Relaxed structures from a DFT study of one Mo atom on free-standing monolayer 1H-MoS2 with a 21.8° tilt boundary of pentagons and heptagons, with S-S bonds

They can include metastable forms and reference structures, such as a clean host or a free molecule. Learned potentials proposed many of the starting structures, and made any amorphous part.

A slab (Mo41S80, net moment 4 μB), relaxed in r2SCAN+rVV10:
121
Lattice="16.932 0 0 0 20.971 0 0 0 17" pbc="T T F"
S 3.712 0.098 6.907
S 6.699 1.04 6.874
S 15.326 1.306 6.916
S 4.316 3.135 6.904
S 12.774 3.074 6.936
S 7.369 4.017 6.946
S 15.83 4.261 6.936
S 10.33 5.007 6.941
S 1.905 5.153 6.929
S 13.311 6.105 6.945
S 10.853 8.199 6.912
S 2.421 8.273 6.905
S 13.93 9.03 6.878
S 5.501 9.069 6.885
S 5.44 11.949 6.884
S 13.852 11.856 6.879
S 10.746 12.713 6.915
S 2.352 12.76 6.916
S 13.134 14.753 6.947
S 10.153 15.928 6.941
S 15.625 16.536 6.906
S 7.177 16.961 6.938
S 12.549 17.776 6.922
S 4.043 17.956 6.92
S 15.007 19.408 6.9
S 6.569 19.911 6.882
S 12.357 20.963 6.936
S 9.801 1.774 6.984
S 1.36 2.026 6.97
S 4.905 6.115 6.951
S 7.981 7.194 6.966
S 16.441 7.287 6.954
S 8.392 10.49 6.982
S 16.852 10.466 6.973
S 16.343 13.609 6.955
S 7.854 13.8 6.964
S 4.754 14.93 6.953
S 1.734 15.946 6.955
S 9.665 19.246 7.007
S 0.978 19.396 7.042
Mo 10.562 0.04 8.5
Mo 1.995 0.233 8.5
Mo 13.496 1.44 8.5
Mo 4.865 1.466 8.5
Mo 7.995 2.274 8.5
Mo 16.502 2.595 8.5
Mo 10.962 3.28 8.5
Mo 2.546 3.446 8.5
Mo 5.542 4.409 8.5
Mo 13.978 4.453 8.5
Mo 8.558 5.415 8.5
Mo 0.129 5.579 8.5
Mo 11.488 6.408 8.499
Mo 3.073 6.496 8.499
Mo 6.158 7.43 8.499
Mo 14.597 7.419 8.499
Mo 0.655 8.729 8.499
Mo 9.107 8.684 8.499
Mo 12.228 9.29 8.5
Mo 3.785 9.362 8.499
Mo 6.499 10.512 8.5
Mo 14.941 10.459 8.5
Mo 12.152 11.601 8.5
Mo 3.742 11.661 8.5
Mo 0.602 12.22 8.5
Mo 9.002 12.297 8.5
Mo 14.485 13.473 8.5
Mo 6.037 13.604 8.5
Mo 11.316 14.497 8.5
Mo 2.939 14.565 8.5
Mo 16.919 15.329 8.5
Mo 8.389 15.567 8.5
Mo 13.778 16.395 8.5
Mo 5.331 16.647 8.5
Mo 2.258 17.736 8.5
Mo 10.778 17.651 8.5
Mo 16.208 18.162 8.501
Mo 7.841 18.66 8.5
Mo 13.262 19.394 8.501
Mo 4.708 19.599 8.5
Mo 16.116 20.703 8.5
S 9.8 1.775 10.016
S 1.36 2.026 10.03
S 4.905 6.115 10.048
S 7.981 7.194 10.033
S 16.441 7.287 10.045
S 8.392 10.49 10.017
S 16.852 10.466 10.026
S 16.343 13.609 10.045
S 7.854 13.8 10.036
S 4.754 14.93 10.047
S 1.734 15.946 10.046
S 9.665 19.246 9.993
S 0.978 19.396 9.959
S 3.713 0.099 10.094
S 6.699 1.04 10.126
S 15.326 1.306 10.085
S 4.316 3.135 10.096
S 12.774 3.074 10.064
S 7.369 4.017 10.054
S 15.83 4.261 10.063
S 10.33 5.007 10.058
S 1.905 5.153 10.07
S 13.311 6.105 10.054
S 10.853 8.198 10.087
S 2.421 8.273 10.093
S 13.93 9.03 10.121
S 5.5 9.069 10.114
S 5.44 11.949 10.115
S 13.852 11.856 10.12
S 10.746 12.713 10.085
S 2.352 12.759 10.084
S 13.134 14.753 10.053
S 10.153 15.928 10.06
S 15.625 16.535 10.095
S 7.177 16.961 10.062
S 12.549 17.776 10.079
S 4.043 17.956 10.081
S 15.007 19.408 10.101
S 6.569 19.912 10.118
S 12.356 20.964 10.065

A slab (Mo41S80, net moment 2 μB), relaxed in r2SCAN+rVV10:
121
Lattice="16.932 0 0 0 20.971 0 0 0 17" pbc="T T F"
S 12.355 0.006 6.935
S 6.567 1.061 6.882
S 15.006 1.563 6.898
S 4.043 3.015 6.919
S 12.548 3.194 6.921
S 7.176 4.011 6.937
S 15.625 4.434 6.906
S 10.152 5.042 6.94
S 13.133 6.217 6.947
S 2.352 8.211 6.916
S 10.746 8.257 6.916
S 5.44 9.022 6.884
S 13.852 9.114 6.879
S 5.5 11.902 6.885
S 13.93 11.94 6.878
S 2.421 12.697 6.906
S 10.853 12.771 6.912
S 13.311 14.865 6.945
S 1.905 15.817 6.929
S 10.33 15.962 6.941
S 15.83 16.709 6.936
S 7.369 16.954 6.946
S 4.316 17.836 6.904
S 12.774 17.896 6.936
S 15.325 19.663 6.914
S 6.7 19.932 6.875
S 3.712 20.872 6.907
S 0.977 1.575 7.041
S 9.662 1.721 7.008
S 1.734 5.025 6.954
S 4.753 6.041 6.953
S 7.854 7.171 6.964
S 16.342 7.361 6.955
S 8.391 10.481 6.983
S 16.852 10.504 6.974
S 16.441 13.683 6.954
S 7.98 13.777 6.966
S 4.905 14.856 6.951
S 1.36 18.945 6.969
S 9.801 19.194 6.983
Mo 16.115 0.267 8.498
Mo 4.707 1.372 8.5
Mo 13.261 1.577 8.499
Mo 7.839 2.313 8.5
Mo 16.209 2.808 8.5
Mo 2.258 3.236 8.5
Mo 10.777 3.319 8.5
Mo 5.331 4.324 8.5
Mo 13.777 4.574 8.5
Mo 8.389 5.404 8.5
Mo 16.919 5.642 8.5
Mo 2.938 6.406 8.5
Mo 11.316 6.473 8.5
Mo 6.037 7.367 8.5
Mo 14.485 7.497 8.5
Mo 9.002 8.674 8.5
Mo 0.601 8.75 8.5
Mo 3.742 9.31 8.5
Mo 12.153 9.369 8.5
Mo 6.499 10.459 8.5
Mo 14.941 10.511 8.5
Mo 3.785 11.608 8.5
Mo 12.228 11.68 8.5
Mo 0.655 12.242 8.5
Mo 9.107 12.287 8.5
Mo 6.158 13.54 8.5
Mo 14.597 13.551 8.5
Mo 3.073 14.475 8.5
Mo 11.488 14.562 8.5
Mo 0.129 15.391 8.5
Mo 8.558 15.556 8.5
Mo 13.978 16.517 8.5
Mo 5.543 16.561 8.5
Mo 2.546 17.524 8.5
Mo 10.963 17.688 8.5
Mo 16.502 18.375 8.499
Mo 7.996 18.698 8.5
Mo 4.866 19.505 8.5
Mo 13.495 19.53 8.499
Mo 1.994 20.739 8.5
Mo 10.562 20.928 8.5
S 0.978 1.575 9.958
S 9.662 1.721 9.992
S 1.734 5.025 10.046
S 4.753 6.041 10.047
S 7.854 7.171 10.036
S 16.342 7.361 10.045
S 8.391 10.481 10.017
S 16.852 10.504 10.026
S 16.441 13.683 10.045
S 7.98 13.777 10.033
S 4.905 14.856 10.048
S 1.36 18.945 10.03
S 9.802 19.194 10.017
S 12.356 0.006 10.064
S 6.567 1.061 10.118
S 15.007 1.562 10.1
S 4.043 3.015 10.081
S 12.548 3.194 10.078
S 7.176 4.011 10.063
S 15.625 4.434 10.093
S 10.153 5.042 10.059
S 13.133 6.217 10.053
S 2.351 8.211 10.084
S 10.746 8.257 10.084
S 5.44 9.022 10.115
S 13.852 9.114 10.121
S 5.5 11.902 10.114
S 13.93 11.94 10.122
S 2.421 12.697 10.094
S 10.853 12.771 10.088
S 13.311 14.865 10.055
S 1.905 15.817 10.071
S 10.33 15.962 10.058
S 15.83 16.709 10.063
S 7.37 16.954 10.053
S 4.316 17.836 10.096
S 12.774 17.896 10.063
S 15.326 19.664 10.083
S 6.7 19.932 10.125
S 3.712 20.872 10.093

A slab (Mo41S80), relaxed in r2SCAN+rVV10:
121
Lattice="16.932 0 0 0 20.971 0 0 0 17" pbc="T T F"
S 3.706 0.098 6.906
S 6.694 1.039 6.875
S 15.32 1.307 6.915
S 4.31 3.135 6.905
S 12.768 3.075 6.936
S 7.364 4.016 6.947
S 15.824 4.262 6.937
S 10.324 5.009 6.942
S 1.899 5.153 6.93
S 13.305 6.105 6.946
S 10.847 8.199 6.913
S 2.416 8.273 6.906
S 13.925 9.031 6.879
S 5.495 9.068 6.886
S 5.434 11.948 6.884
S 13.846 11.856 6.879
S 10.739 12.714 6.916
S 2.346 12.759 6.916
S 13.127 14.753 6.947
S 10.146 15.929 6.94
S 15.619 16.536 6.906
S 7.17 16.959 6.937
S 12.542 17.777 6.921
S 4.036 17.955 6.919
S 15 19.409 6.899
S 6.561 19.91 6.882
S 12.35 20.965 6.936
S 9.796 1.777 6.983
S 1.354 2.025 6.97
S 4.899 6.114 6.952
S 7.975 7.193 6.967
S 16.436 7.287 6.955
S 8.386 10.489 6.983
S 16.847 10.466 6.974
S 16.336 13.609 6.955
S 7.847 13.799 6.964
S 4.747 14.929 6.952
S 1.728 15.946 6.954
S 9.655 19.25 7.008
S 0.971 19.396 7.041
Mo 10.556 0.044 8.5
Mo 1.988 0.232 8.5
Mo 13.49 1.44 8.5
Mo 4.86 1.465 8.5
Mo 7.99 2.272 8.5
Mo 16.496 2.595 8.5
Mo 10.957 3.283 8.5
Mo 2.54 3.446 8.5
Mo 5.537 4.409 8.5
Mo 13.972 4.454 8.5
Mo 8.553 5.415 8.5
Mo 0.123 5.579 8.5
Mo 11.482 6.409 8.501
Mo 3.067 6.495 8.5
Mo 6.152 7.43 8.5
Mo 14.591 7.419 8.5
Mo 0.649 8.728 8.5
Mo 9.101 8.684 8.5
Mo 12.222 9.291 8.5
Mo 3.779 9.362 8.5
Mo 6.493 10.511 8.5
Mo 14.936 10.46 8.5
Mo 12.147 11.602 8.5
Mo 3.736 11.66 8.5
Mo 0.596 12.22 8.5
Mo 8.996 12.297 8.5
Mo 14.479 13.473 8.5
Mo 6.03 13.604 8.5
Mo 11.309 14.498 8.5
Mo 2.932 14.565 8.5
Mo 16.912 15.329 8.5
Mo 8.382 15.567 8.5
Mo 13.771 16.396 8.5
Mo 5.324 16.646 8.5
Mo 2.251 17.735 8.5
Mo 10.77 17.652 8.5
Mo 16.202 18.163 8.5
Mo 7.832 18.658 8.5
Mo 13.255 19.394 8.5
Mo 4.7 19.599 8.5
Mo 16.109 20.704 8.5
S 9.796 1.777 10.017
S 1.354 2.025 10.03
S 4.899 6.114 10.049
S 7.974 7.193 10.034
S 16.436 7.287 10.046
S 8.386 10.49 10.018
S 16.847 10.466 10.026
S 16.336 13.61 10.045
S 7.847 13.799 10.036
S 4.747 14.929 10.047
S 1.728 15.946 10.045
S 9.655 19.25 9.992
S 0.971 19.396 9.958
S 3.706 0.098 10.093
S 6.694 1.038 10.125
S 15.32 1.307 10.085
S 4.31 3.134 10.096
S 12.768 3.075 10.064
S 7.364 4.016 10.054
S 15.824 4.261 10.064
S 10.324 5.009 10.059
S 1.899 5.153 10.071
S 13.305 6.105 10.056
S 10.847 8.199 10.088
S 2.416 8.273 10.094
S 13.925 9.031 10.122
S 5.495 9.069 10.115
S 5.434 11.948 10.116
S 13.846 11.857 10.121
S 10.739 12.714 10.084
S 2.346 12.759 10.084
S 13.127 14.754 10.053
S 10.146 15.929 10.059
S 15.619 16.536 10.093
S 7.17 16.959 10.062
S 12.542 17.777 10.078
S 4.036 17.955 10.08
S 15 19.408 10.101
S 6.561 19.909 10.117
S 12.35 20.964 10.064
